Relaxed structures from a DFT study of the reaction P (adatom) + As (top layer) → P (top layer) + As (adatom) (incorporation of an adatom) on clean GaAs(110)

They can include metastable forms and reference structures, such as a clean host or a free molecule. Learned potentials proposed many of the starting structures, and made any amorphous part.

A slab (As30Ga30H12P, net moment 1 μB), relaxed in r2SCAN+rVV10 with the first 24 atoms held:
73
Lattice="11.9806 0 0 0 11.2954 0 0 0 22.5" pbc="T T F"
H 0 0.529 6.033
H 3.994 0.529 6.033
H 7.987 0.529 6.033
H 1.997 3.73 6
H 5.99 3.73 6
H 9.984 3.73 6
H 0 6.176 6.033
H 3.994 6.176 6.033
H 7.987 6.176 6.033
H 1.997 9.378 6
H 5.99 9.378 6
H 9.984 9.378 6
As 0 1.412 7.282
As 3.994 1.412 7.282
As 7.987 1.412 7.282
Ga 1.997 2.824 7.282
Ga 5.99 2.824 7.282
Ga 9.984 2.824 7.282
As 0 7.06 7.282
As 3.994 7.06 7.282
As 7.987 7.06 7.282
Ga 1.997 8.472 7.282
Ga 5.99 8.472 7.282
Ga 9.984 8.472 7.282
Ga 0 5.569 9.24
Ga 4.003 5.576 9.248
Ga 7.978 5.578 9.249
Ga -0.001 11.209 9.216
Ga 4.003 11.221 9.244
Ga 7.978 11.222 9.246
As 2.006 4.173 9.288
As 5.991 4.161 9.296
As 9.974 4.173 9.29
As 2.002 9.805 9.288
As 5.991 9.789 9.31
As 9.977 9.803 9.29
As 0.001 1.392 11.177
Ga 2.018 8.342 11.229
Ga 9.963 8.338 11.23
As 4.012 1.339 11.263
As 7.969 1.342 11.268
Ga 2.026 2.768 11.265
Ga 5.988 2.8 11.31
Ga 9.957 2.768 11.269
As 0.002 6.94 11.268
As 3.995 6.919 11.302
As 7.983 6.916 11.308
Ga 5.989 8.353 11.283
Ga 0.002 11.173 13.065
As 2.005 9.795 13.158
As 9.982 9.793 13.158
As 1.988 4.142 13.325
As 9.996 4.139 13.327
As 5.989 9.801 13.259
Ga 3.992 11.212 13.284
Ga 7.991 11.203 13.278
As 5.985 4.235 13.35
Ga 0 5.617 13.365
Ga 3.954 5.667 13.473
Ga 8.024 5.658 13.481
Ga 2.14 2.229 14.81
Ga 9.869 2.246 14.845
Ga 5.952 2.307 14.798
Ga 5.99 8.033 14.926
Ga 1.849 8.323 15.092
Ga 10.133 8.316 15.087
As 0.016 1.011 15.291
P 4.045 1.082 15.369
As 7.912 1.04 15.497
As 0.002 6.773 15.505
As 3.905 6.981 15.572
As 8.074 6.981 15.575
As 0.009 9.95 16.275
